Relaxed point defects in Ba6Ge2O (P21/c)

Each is one defect in a periodic cell, named by the atoms that it adds and removes. Nearby atoms may have rearranged, and its site needn't be the most stable one. Unless it was free, the lattice is the bulk crystal's, which may come from another functional.

One interstitial Cu atom (Ba36CuGe12O6, charge +2, atomic moments summing to 0.3 μB), loosely relaxed in r2SCAN:
55
Lattice="7.6109 8.1346 0.0055 7.6321 0 11.0248 7.5897 -8.1346 -11.0137" pbc="T T T"
Ba 15.33 -0.222 -8.445
Cu 9.954 -6.489 -8.242
Ge 7.856 -4.946 -8.233
Ba 10.939 -3.558 -8.173
Ge 11.643 -0.414 -8.204
Ba 6.147 -2.696 -6.161
Ba 12.79 1.716 -6.004
Ba 13.634 -2.635 -5.86
O 11.471 -4.017 -5.439
Ba 9.289 -5.536 -5.011
Ba 9.986 -1.593 -4.895
Ba 17.629 -1.612 -4.882
Ba 12.16 -4.282 -2.805
Ge 7.796 -3.452 -2.806
Ge 11.221 0.636 -2.778
Ge 18.824 0.617 -2.765
Ba 12.179 3.891 -2.841
Ge 15.404 -3.437 -2.71
Ba 6.76 -0.223 -2.643
Ba 14.416 -0.19 -2.543
Ba 9.007 2.435 -0.702
Ba 17.47 -1.45 -0.599
Ba 9.863 -1.445 -0.586
Ba 16.561 2.482 -0.63
Ba 9.802 6.727 -0.6
Ba 16.663 -5.707 -0.523
O 15.162 -0.061 0.019
O 7.602 0.023 0.026
Ba 6.205 5.553 0.28
Ba 12.908 -6.704 0.425
Ba 6.207 -2.381 0.579
Ba 5.332 1.466 0.597
Ba 12.945 1.459 0.594
Ba 13.936 -2.511 0.695
Ba 16.044 0.324 2.611
Ba 8.542 0.369 2.601
Ge 14.965 3.522 2.707
Ba 10.56 -3.848 2.839
Ge 11.707 -0.681 2.771
Ge 3.601 -0.423 2.771
Ge 7.339 3.612 2.756
Ba 10.553 4.432 2.842
Ba 12.842 1.639 4.849
Ba 5.22 1.664 4.871
Ba 13.652 5.559 4.925
O 11.475 -4.107 5.438
O 11.382 4.201 5.522
Ba 10.065 -1.621 6.066
Ba 9.204 2.643 6.097
Ba 16.795 2.613 6.061
Ba 12.186 3.807 8.102
Ge 11.202 0.608 8.25
Ge 15.412 4.669 8.198
Ba 6.866 -0.191 8.29
O 15.092 8.036 10.921

One interstitial Ag atom (AgBa36Ge12O6, charge +1), relaxed in r2SCAN:
55
Lattice="7.6109 8.1346 0.0055 7.6321 0 11.0248 7.5897 -8.1346 -11.0137" pbc="T T T"
Ba 16.037 0.246 -8.639
Ge 11.559 -0.662 -8.371
Ge 7.326 -4.711 -8.287
Ba 10.541 -3.867 -8.226
Ba 12.57 1.75 -6.295
Ba 13.55 -2.725 -6.186
O 11.377 -4.077 -5.571
Ag 15.164 0.015 -5.571
Ba 9.199 -5.417 -4.948
Ba 17.755 -1.766 -4.861
Ba 9.992 -1.588 -4.942
Ba 12.219 -4.301 -2.911
Ba 12.209 3.816 -2.932
Ge 15.432 -3.471 -2.833
Ge 7.806 -3.433 -2.755
Ge 11.184 0.637 -2.832
Ge 18.8 0.625 -2.782
Ba 6.803 -0.228 -2.701
Ba 14.346 -0.298 -2.493
Ba 16.608 -5.707 -0.769
Ba 9.834 -1.436 -0.653
Ba 8.992 2.428 -0.664
Ba 9.837 6.622 -0.717
Ba 17.455 -1.461 -0.596
Ba 16.609 2.441 -0.638
O 7.605 0.021 -0.073
O 15.171 -0.04 0.023
Ba 12.954 -6.699 0.489
Ba 6.198 -2.442 0.524
Ba 5.358 1.439 0.517
Ba 6.188 5.666 0.52
Ba 12.964 1.492 0.583
Ba 13.805 -2.466 0.664
Ba 8.382 0.23 2.563
Ba 15.998 0.251 2.599
Ge 7.387 3.434 2.65
Ge 4.009 -0.646 2.683
Ge 11.591 -0.58 2.713
Ge 15 3.471 2.671
Ba 10.557 -3.735 2.788
Ba 10.602 4.298 2.802
Ba 5.174 1.57 4.821
Ba 12.82 1.629 4.842
Ba 13.676 5.497 4.833
Ba 13.624 -2.592 4.904
O 11.34 -4.045 5.411
O 11.451 4.045 5.474
Ba 9.172 2.578 5.99
Ba 9.985 -1.638 6.059
Ba 16.728 2.643 6.065
Ba 12.233 3.74 8.102
Ge 11.226 0.571 8.176
Ge 15.403 4.652 8.234
Ba 6.801 -0.264 8.303
O 7.645 0.01 10.879

One interstitial Ag atom (AgBa36Ge12O6, charge -1), relaxed in r2SCAN:
55
Lattice="7.6109 8.1346 0.0055 7.6321 0 11.0248 7.5897 -8.1346 -11.0137" pbc="T T T"
Ag 11.42 -4.003 -10.971
Ba 8.555 -7.651 -8.406
Ge 7.208 -4.579 -8.277
Ge 11.583 -0.516 -8.182
Ba 10.407 -3.667 -7.97
Ba 13.65 -2.556 -6.078
Ba 12.874 1.698 -6.116
Ba 6.005 -2.518 -6.041
O 11.352 -3.91 -5.433
Ba 17.652 -1.572 -4.902
Ba 9.176 -5.439 -4.84
Ba 10.019 -1.519 -4.816
Ba 12.206 -4.214 -2.849
Ge 15.405 -3.304 -2.84
Ge 18.759 0.768 -2.815
Ba 12.148 3.898 -2.844
Ge 7.773 -3.397 -2.712
Ba 14.433 -0.121 -2.654
Ge 11.209 0.682 -2.705
Ba 6.838 -0.189 -2.597
Ba 16.404 -5.71 -0.692
Ba 17.448 -1.323 -0.678
Ba 2.32 -1.355 -0.592
Ba 9.014 2.481 -0.569
Ba 16.62 2.533 -0.588
Ba 9.861 -1.4 -0.543
O 15.242 -8.066 0.02
O 7.647 0.001 0.034
O 15.222 0.13 -0.018
Ba 12.926 -6.669 0.615
Ba 6.242 -2.422 0.616
Ba 13.828 -2.357 0.599
Ba 12.999 1.519 0.56
Ba 5.403 1.426 0.706
Ba 6.472 5.846 0.739
Ba 16.016 0.315 2.628
Ge 11.654 -0.552 2.735
Ba 8.427 0.225 2.678
Ge 15.088 3.515 2.744
Ge 4.101 -0.683 2.83
Ba 10.711 -3.774 2.881
Ge 7.463 3.405 2.859
Ba 10.667 4.307 2.865
Ba 12.843 1.643 4.857
Ba 5.19 1.682 4.888
Ba 13.677 5.557 4.874
O 11.427 -3.98 5.535
O 11.501 4.032 5.465
Ba 16.851 2.647 6.076
Ba 9.203 2.664 6.091
Ba 9.993 -1.582 6.151
Ba 12.411 3.818 8.019
Ge 11.272 0.645 8.224
Ge 15.627 4.708 8.304
Ba 6.707 -0.341 8.422

One interstitial Ag atom (AgBa36Ge12O6, atomic moments summing to 0.3 μB), relaxed in r2SCAN:
55
Lattice="7.6109 8.1346 0.0055 7.6321 0 11.0248 7.5897 -8.1346 -11.0137" pbc="T T T"
Ba 16.111 0.438 -8.363
Ge 7.269 -4.588 -8.272
Ge 11.606 -0.537 -8.217
Ba 10.468 -3.707 -7.96
Ba 6.012 -2.522 -6.058
Ba 13.644 -2.549 -6.069
Ba 12.853 1.7 -6.129
O 11.356 -3.92 -5.426
Ba 17.625 -1.563 -4.91
Ba 9.173 -5.449 -4.839
Ba 10.006 -1.527 -4.809
Ba 12.171 3.898 -2.851
Ba 12.201 -4.211 -2.845
Ge 15.412 -3.35 -2.791
Ge 18.793 0.748 -2.814
Ge 7.783 -3.397 -2.707
Ge 11.214 0.683 -2.71
Ba 6.825 -0.183 -2.596
Ba 14.413 -0.137 -2.649
Ba 16.451 -5.733 -0.679
Ba 17.436 -1.293 -0.664
Ba 2.323 -1.365 -0.581
Ba 9.011 2.489 -0.577
Ba 16.613 2.543 -0.582
Ba 9.868 -1.401 -0.542
O 15.239 -8.07 0.018
Ag 19.045 -4.004 0.035
O 7.648 0.002 0.044
O 15.218 0.127 -0.021
Ba 12.928 -6.649 0.604
Ba 6.25 -2.424 0.612
Ba 13.842 -2.368 0.605
Ba 12.994 1.523 0.566
Ba 5.422 1.411 0.693
Ba 6.419 5.858 0.71
Ba 16.032 0.308 2.627
Ge 11.648 -0.558 2.737
Ba 8.448 0.249 2.676
Ge 15.073 3.517 2.741
Ge 4.065 -0.646 2.832
Ge 7.448 3.461 2.816
Ba 10.688 -3.773 2.886
Ba 10.663 4.315 2.868
Ba 12.852 1.647 4.849
Ba 5.223 1.675 4.92
Ba 13.681 5.568 4.873
O 11.431 -3.991 5.532
O 11.496 4.04 5.457
Ba 16.843 2.649 6.092
Ba 9.208 2.663 6.091
Ba 10.004 -1.585 6.16
Ba 12.368 3.839 7.999
Ge 11.253 0.659 8.245
Ge 15.571 4.71 8.302
Ba 6.752 -0.308 8.388

One interstitial Ag atom (AgBa36Ge12O6, charge +2, atomic moments summing to 0.3 μB), relaxed in r2SCAN:
55
Lattice="7.6109 8.1346 0.0055 7.6321 0 11.0248 7.5897 -8.1346 -11.0137" pbc="T T T"
Ba 16.042 0.257 -8.636
Ge 11.57 -0.654 -8.357
Ge 7.323 -4.711 -8.289
Ba 10.521 -3.844 -8.216
Ba 12.592 1.742 -6.289
Ba 13.567 -2.744 -6.202
O 11.381 -4.078 -5.572
Ag 15.176 0.003 -5.572
Ba 9.191 -5.404 -4.939
Ba 17.758 -1.758 -4.856
Ba 10.016 -1.578 -4.929
Ba 12.136 3.861 -2.979
Ba 12.242 -4.314 -2.926
Ge 15.439 -3.454 -2.841
Ge 7.746 -3.433 -2.758
Ge 18.798 0.63 -2.786
Ge 11.157 0.681 -2.803
Ba 6.803 -0.231 -2.73
Ba 14.338 -0.289 -2.5
Ba 16.597 -5.681 -0.766
Ba 9.857 -1.447 -0.651
Ba 9.788 6.649 -0.7
Ba 17.45 -1.454 -0.604
Ba 8.954 2.36 -0.611
Ba 16.607 2.456 -0.644
O 7.593 0 -0.068
O 15.16 -0.043 0.028
Ba 12.953 -6.698 0.492
Ba 6.23 -2.375 0.48
Ba 5.328 1.439 0.516
Ba 6.185 5.66 0.523
Ba 13.008 1.47 0.572
Ba 13.809 -2.481 0.653
Ba 8.375 0.222 2.597
Ba 16.014 0.247 2.602
Ge 7.438 3.423 2.638
Ge 14.978 3.488 2.627
Ge 4.024 -0.693 2.659
Ge 11.585 -0.576 2.695
Ba 10.559 -3.745 2.796
Ba 10.662 4.256 2.852
Ba 5.152 1.561 4.8
Ba 12.82 1.609 4.842
Ba 13.687 5.489 4.835
Ba 13.635 -2.583 4.884
O 11.356 -4.049 5.425
O 11.442 4.045 5.469
Ba 9.166 2.57 6.01
Ba 9.984 -1.623 6.059
Ba 16.722 2.642 6.065
Ba 12.24 3.74 8.098
Ge 11.227 0.565 8.195
Ba 6.789 -0.259 8.296
Ge 15.432 4.633 8.281
O 7.653 0.023 10.869

One interstitial Mg atom (Ba36Ge12MgO6, charge +2), relaxed in r2SCAN:
55
Lattice="7.6109 8.1346 0.0055 7.6321 0 11.0248 7.5897 -8.1346 -11.0137" pbc="T T T"
Ba 15.187 -0.588 -8.416
Mg 9.937 -6.564 -8.278
Ge 7.713 -4.882 -8.28
Ge 11.648 -0.319 -8.268
Ba 10.867 -3.391 -8.048
Ba 6.114 -2.651 -6.16
Ba 12.885 1.721 -6.048
Ba 13.695 -2.664 -5.772
O 11.417 -3.885 -5.365
Ba 9.238 -5.47 -4.916
Ba 17.611 -1.537 -4.937
Ba 9.978 -1.561 -4.796
Ba 12.178 3.903 -2.858
Ba 12.185 -4.281 -2.771
Ge 18.852 0.633 -2.759
Ge 7.772 -3.43 -2.736
Ge 15.431 -3.431 -2.735
Ge 11.201 0.674 -2.742
Ba 6.794 -0.213 -2.644
Ba 14.389 -0.184 -2.604
Ba 9.013 2.452 -0.694
Ba 16.593 -5.724 -0.602
Ba 17.435 -1.433 -0.622
Ba 16.599 2.476 -0.619
Ba 9.877 -1.427 -0.55
Ba 9.807 6.721 -0.536
O 7.628 0.014 0.039
O 15.217 -0.014 0.009
Ba 6.143 5.494 0.182
Ba 13.004 -6.626 0.463
Ba 6.232 -2.43 0.569
Ba 5.376 1.451 0.55
Ba 12.962 1.451 0.571
Ba 13.939 -2.455 0.683
Ba 8.464 0.351 2.603
Ba 16.036 0.354 2.612
Ge 3.818 -0.636 2.712
Ge 15 3.521 2.723
Ge 7.324 3.684 2.712
Ge 11.647 -0.625 2.761
Ba 10.611 4.253 2.847
Ba 10.603 -3.838 2.856
Ba 5.233 1.683 4.843
Ba 12.875 1.602 4.865
Ba 13.624 5.544 4.896
O 11.466 -4.022 5.483
O 11.427 4.075 5.481
Ba 10.054 -1.628 6.079
Ba 9.208 2.639 6.08
Ba 16.83 2.615 6.06
Ba 12.132 3.819 8.049
Ge 15.372 4.655 8.189
Ba 6.863 -0.211 8.286
Ge 11.201 0.608 8.257
O 15.082 7.993 10.912

One interstitial Mg atom (Ba36Ge12MgO6, atomic moments summing to 0.6 μB), loosely relaxed in r2SCAN:
55
Lattice="7.6109 8.1346 0.0055 7.6321 0 11.0248 7.5897 -8.1346 -11.0137" pbc="T T T"
Ba 15.945 0.061 -8.366
Ge 7.088 -5.046 -8.297
Ge 11.652 -0.863 -8.25
Ba 11.41 -4.257 -8.163
Ba 12.664 1.567 -6.16
Ba 13.76 -2.622 -5.956
O 11.595 -4.177 -5.432
Ba 9.095 -5.416 -5.176
Ba 10.032 -1.644 -5.05
Ba 17.647 -1.605 -4.748
Ba 12.099 -4.253 -2.858
Ba 12.189 3.868 -2.942
Ge 7.824 -3.456 -2.82
Ge 11.171 0.632 -2.761
Ge 15.379 -3.42 -2.707
Ba 6.879 -0.218 -2.733
Ba 14.397 -0.157 -2.702
Ge 18.868 0.666 -2.699
Ba 16.558 2.408 -0.711
Ba 2.263 -1.419 -0.631
Ba 9.786 -1.401 -0.582
Ba 9.029 2.479 -0.584
Ba 17.418 -1.476 -0.506
Ba 16.486 -5.589 -0.431
O 7.626 0.019 -0.055
O 15.153 0.199 -0.129
O 7.615 8.067 -0.011
Ba 5.366 1.347 0.406
Ba 13.755 -2.24 0.517
Ba 6.261 5.685 0.504
Ba 6.206 -2.421 0.559
Ba 20.538 1.306 0.581
Ba 12.95 1.576 0.59
Ba 16.201 0.475 2.578
Mg 16.203 -2.879 2.72
Ge 11.509 -0.561 2.7
Ba 8.274 0.293 2.664
Ge 7.399 3.528 2.745
Ge 14.976 3.602 2.74
Ge 4.097 -0.475 2.782
Ba 10.615 -3.769 2.884
Ba 10.635 4.426 2.923
Ba 12.812 1.664 4.8
Ba 13.581 -2.533 4.872
Ba 13.647 5.552 4.957
Ba 5.284 1.488 5.186
O 11.334 -4.018 5.463
O 11.425 4.103 5.533
Ba 9.966 -1.578 6.09
Ba 9.225 2.651 6.146
Ba 16.778 2.653 6.125
Ba 12.264 3.798 8.144
Ge 11.28 0.604 8.23
Ge 15.474 4.69 8.3
Ba 6.885 -0.214 8.406

One interstitial Mg atom (Ba36Ge12MgO6, charge -2, atomic moments summing to 0.6 μB), relaxed in r2SCAN:
55
Lattice="7.6109 8.1346 0.0055 7.6321 0 11.0248 7.5897 -8.1346 -11.0137" pbc="T T T"
Ge 7.145 -5.081 -8.28
Ba 15.941 0.052 -8.347
Ba 11.263 -4.245 -8.204
Ge 11.805 -0.941 -8.235
Ba 12.652 1.613 -6.204
Ba 13.731 -2.663 -5.996
O 11.564 -4.21 -5.454
Ba 9.093 -5.413 -5.197
Ba 10.061 -1.655 -5.063
Ba 17.602 -1.635 -4.766
Ge 7.808 -3.429 -2.863
Ba 12.195 3.884 -2.946
Ba 12.153 -4.305 -2.844
Ge 11.195 0.642 -2.787
Ge 15.402 -3.435 -2.708
Ba 6.9 -0.216 -2.728
Ba 14.414 -0.168 -2.69
Ge 18.854 0.62 -2.734
Ba 16.591 2.45 -0.756
Ba 2.27 -1.399 -0.609
Ba 9.84 -1.396 -0.61
Ba 9.061 2.469 -0.575
Ba 17.429 -1.477 -0.49
Ba 16.462 -5.608 -0.398
O 15.215 0.192 -0.137
O 7.625 0.013 -0.047
O 7.645 8.089 -0.009
Ba 5.386 1.377 0.438
Ba 13.752 -2.272 0.539
Ba 6.296 5.697 0.545
Ba 6.205 -2.416 0.551
Ba 20.47 1.349 0.632
Ba 13.009 1.537 0.586
Ba 8.261 0.287 2.647
Ba 16.312 0.537 2.569
Ge 11.464 -0.495 2.694
Ge 7.443 3.491 2.75
Mg 16.104 -2.832 2.788
Ge 4.07 -0.511 2.765
Ge 14.869 3.622 2.762
Ba 10.493 -3.694 2.852
Ba 10.659 4.371 2.9
Ba 12.83 1.664 4.816
Ba 13.559 -2.476 4.896
Ba 13.606 5.572 4.979
Ba 5.252 1.519 5.107
O 11.331 -3.98 5.473
O 11.402 4.098 5.544
Ba 9.961 -1.589 6.112
Ba 16.797 2.657 6.12
Ba 9.229 2.617 6.153
Ge 11.306 0.578 8.22
Ba 12.257 3.79 8.172
Ge 15.48 4.68 8.31
Ba 6.849 -0.225 8.444

One interstitial Mg atom (Ba36Ge12MgO6, charge -4), loosely relaxed in r2SCAN:
55
Lattice="7.6109 8.1346 0.0055 7.6321 0 11.0248 7.5897 -8.1346 -11.0137" pbc="T T T"
Ba 8.38 -7.517 -8.427
Mg 8.423 -3.577 -8.358
Ba 11.584 -3.885 -8.23
Ge 11.821 -0.69 -8.118
Ba 13.896 -2.591 -5.953
Ba 12.78 1.615 -6.035
O 11.701 -4.101 -5.419
Ba 9.237 -5.388 -5.121
Ba 10.082 -1.694 -5.094
Ba 17.622 -1.554 -4.961
Ge 7.753 -3.49 -2.857
Ge 15.499 -3.292 -2.861
Ge 18.791 0.632 -2.852
Ba 12.123 3.833 -2.876
Ba 12.262 -4.31 -2.835
Ge 11.199 0.585 -2.764
Ba 6.831 -0.313 -2.712
Ba 14.484 -0.073 -2.672
Ba 16.548 2.468 -0.709
Ba 16.278 -5.583 -0.572
Ba 17.416 -1.559 -0.593
Ba 9.796 -1.459 -0.632
Ba 2.319 -1.334 -0.557
Ba 9.006 2.38 -0.603
O 15.246 0.119 -0.086
O 7.559 -0.037 -0.043
Ba 20.312 1.116 0.395
Ba 13.667 -2.283 0.452
Ba 5.319 1.417 0.494
Ba 6.208 -2.427 0.618
Ba 13.036 1.497 0.636
Ba 6.575 5.76 0.712
Ge 13.858 -4.936 2.392
Ba 16.226 0.144 2.564
Ba 8.306 0.198 2.644
Ge 11.534 -0.536 2.735
Ba 10.674 -3.855 2.798
Ge 4.077 -0.653 2.757
Ge 7.465 3.33 2.846
Ge 14.998 3.461 2.759
Ba 10.642 4.28 2.863
Ba 13.62 -2.575 4.859
Ba 12.863 1.616 4.863
Ba 13.63 5.506 4.909
Ba 5.239 1.562 5.033
O 11.476 4.037 5.5
O 18.962 4.083 5.56
Ba 10.036 -1.634 6.131
Ba 9.262 2.595 6.111
Ba 16.784 2.608 6.054
Ge 11.292 0.66 8.239
Ba 12.238 3.868 8.191
Ge 15.537 4.657 8.3
Ba 6.797 -0.351 8.41
O 7.694 0.018 10.98

One interstitial Mg atom (Ba36Ge12MgO6, charge -3, atomic moments summing to 0.3 μB), loosely relaxed in r2SCAN:
55
Lattice="7.6109 8.1346 0.0055 7.6321 0 11.0248 7.5897 -8.1346 -11.0137" pbc="T T T"
Ba 8.452 -7.482 -8.429
Mg 8.399 -3.547 -8.37
Ba 11.586 -3.931 -8.235
Ge 11.786 -0.717 -8.157
Ba 13.93 -2.571 -5.991
Ba 12.745 1.566 -6.045
O 11.677 -4.086 -5.449
Ba 9.221 -5.379 -5.116
Ba 10.078 -1.688 -5.092
Ba 17.63 -1.559 -4.973
Ba 12.275 -4.313 -2.889
Ge 7.742 -3.489 -2.862
Ge 18.782 0.638 -2.859
Ba 12.097 3.856 -2.861
Ge 15.501 -3.309 -2.845
Ba 6.84 -0.27 -2.706
Ba 14.498 -0.072 -2.671
Ge 11.203 0.579 -2.747
Ba 16.573 2.455 -0.712
Ba 16.277 -5.609 -0.604
Ba 9.797 -1.454 -0.636
Ba 17.428 -1.55 -0.575
Ba 9.005 2.393 -0.574
Ba 2.335 -1.319 -0.539
O 15.251 0.105 -0.077
O 7.577 -0.045 -0.049
Ba 20.345 1.145 0.432
Ba 13.663 -2.307 0.456
Ba 5.373 1.42 0.5
Ba 6.199 -2.45 0.593
Ba 13.043 1.516 0.615
Ba 6.613 5.795 0.766
Ge 13.859 -4.902 2.466
Ba 8.283 0.146 2.648
Ba 16.209 0.186 2.557
Ge 11.549 -0.551 2.724
Ba 10.684 -3.859 2.826
Ge 4.165 -0.633 2.752
Ge 7.399 3.261 2.844
Ge 15.026 3.462 2.752
Ba 10.58 4.328 2.861
Ba 12.852 1.627 4.826
Ba 13.569 -2.584 4.882
Ba 13.629 5.505 4.91
Ba 5.274 1.549 5.033
O 11.465 4.04 5.497
O 18.924 4.095 5.574
Ba 9.258 2.582 6.102
Ba 16.77 2.615 6.071
Ba 9.989 -1.63 6.153
Ge 11.299 0.643 8.214
Ba 12.237 3.849 8.174
Ge 15.523 4.627 8.325
Ba 6.803 -0.362 8.407
O 7.693 0.037 10.967

One interstitial Mg atom (Ba36Ge12MgO6, charge -1, atomic moments summing to 0.3 μB), relaxed in r2SCAN:
55
Lattice="7.6109 8.1346 0.0055 7.6321 0 11.0248 7.5897 -8.1346 -11.0137" pbc="T T T"
Ba 15.95 0.041 -8.366
Ge 7.152 -5.062 -8.322
Ba 11.342 -4.214 -8.184
Ge 11.735 -0.903 -8.222
Ba 12.687 1.609 -6.2
Ba 13.746 -2.662 -5.981
O 11.587 -4.215 -5.455
Ba 9.099 -5.403 -5.209
Ba 10.059 -1.632 -5.048
Ba 17.601 -1.615 -4.769
Ba 12.135 -4.307 -2.866
Ge 7.814 -3.42 -2.855
Ba 12.207 3.868 -2.934
Ge 11.192 0.644 -2.766
Ge 15.383 -3.445 -2.706
Ba 6.883 -0.215 -2.723
Ba 14.4 -0.171 -2.688
Ge 18.864 0.626 -2.724
Ba 16.573 2.423 -0.773
Ba 2.277 -1.417 -0.617
Ba 9.817 -1.407 -0.615
Ba 9.051 2.47 -0.568
Ba 17.423 -1.477 -0.515
Ba 16.478 -5.632 -0.426
O 15.195 0.187 -0.135
O 7.629 0.011 -0.042
O 7.648 8.071 -0.016
Ba 5.386 1.367 0.432
Ba 13.758 -2.278 0.538
Ba 6.267 5.701 0.523
Ba 6.198 -2.414 0.571
Ba 20.467 1.349 0.608
Ba 12.983 1.544 0.59
Ba 16.302 0.555 2.519
Ba 8.294 0.298 2.646
Ge 11.5 -0.528 2.703
Ge 7.418 3.5 2.735
Mg 16.149 -2.836 2.818
Ge 4.063 -0.501 2.77
Ge 14.881 3.628 2.776
Ba 10.497 -3.721 2.87
Ba 10.651 4.379 2.909
Ba 12.836 1.664 4.825
Ba 13.561 -2.502 4.912
Ba 13.604 5.582 4.985
Ba 5.261 1.495 5.119
O 11.333 -4.003 5.477
O 11.397 4.116 5.55
Ba 9.962 -1.582 6.125
Ba 9.228 2.622 6.144
Ba 16.793 2.646 6.128
Ge 11.286 0.599 8.224
Ba 12.237 3.81 8.176
Ge 15.464 4.676 8.311
Ba 6.865 -0.22 8.429

One interstitial Mg atom (Ba36Ge12MgO6, charge +1, atomic moments summing to 0.9 μB), loosely relaxed in r2SCAN:
55
Lattice="7.6109 8.1346 0.0055 7.6321 0 11.0248 7.5897 -8.1346 -11.0137" pbc="T T T"
Mg 10.214 -6.604 -8.467
Ba 15.256 -0.26 -8.467
Ge 7.604 -4.911 -8.281
Ge 11.687 -0.309 -8.172
Ba 10.65 -3.387 -8.081
Ba 6.091 -2.63 -6.142
Ba 12.866 1.801 -6.007
Ba 13.596 -2.6 -5.894
O 11.38 -3.827 -5.373
Ba 17.679 -1.596 -5.066
Ba 9.288 -5.445 -5.011
Ba 9.966 -1.528 -4.792
Ba 12.181 -4.238 -2.801
Ge 7.767 -3.433 -2.794
Ge 15.411 -3.359 -2.79
Ge 18.804 0.658 -2.826
Ba 12.162 3.939 -2.811
Ge 11.238 0.665 -2.703
Ba 6.767 -0.211 -2.598
Ba 14.45 -0.141 -2.604
Ba 17.412 -1.431 -0.715
Ba 9.02 2.457 -0.662
Ba 16.525 -5.706 -0.607
Ba 9.85 -1.444 -0.554
Ba 16.545 2.511 -0.635
Ba 2.264 -1.317 -0.414
O 7.637 -0.009 0.045
O 15.186 0.004 -0.032
Ba 6.174 5.503 0.293
Ba 12.88 -6.682 0.429
Ba 12.955 1.44 0.58
Ba 5.389 1.473 0.59
Ba 13.914 -2.465 0.684
Ba 6.204 -2.402 0.652
Ba 8.476 0.34 2.636
Ba 16.063 0.324 2.586
Ge 15.025 3.456 2.695
Ba 10.623 -3.87 2.849
Ge 3.987 -0.788 2.815
Ge 11.667 -0.653 2.762
Ge 7.385 3.653 2.761
Ba 10.668 4.209 2.843
Ba 12.86 1.579 4.881
Ba 5.254 1.682 4.859
Ba 13.707 5.47 4.907
O 11.446 -4.072 5.483
O 11.429 4.07 5.512
Ba 10.03 -1.652 6.113
Ba 16.824 2.573 6.077
Ba 9.179 2.656 6.088
Ba 12.142 3.795 8.07
Ge 15.375 4.595 8.213
Ba 6.836 -0.302 8.304
Ge 11.19 0.605 8.256
O 15.001 7.946 10.928
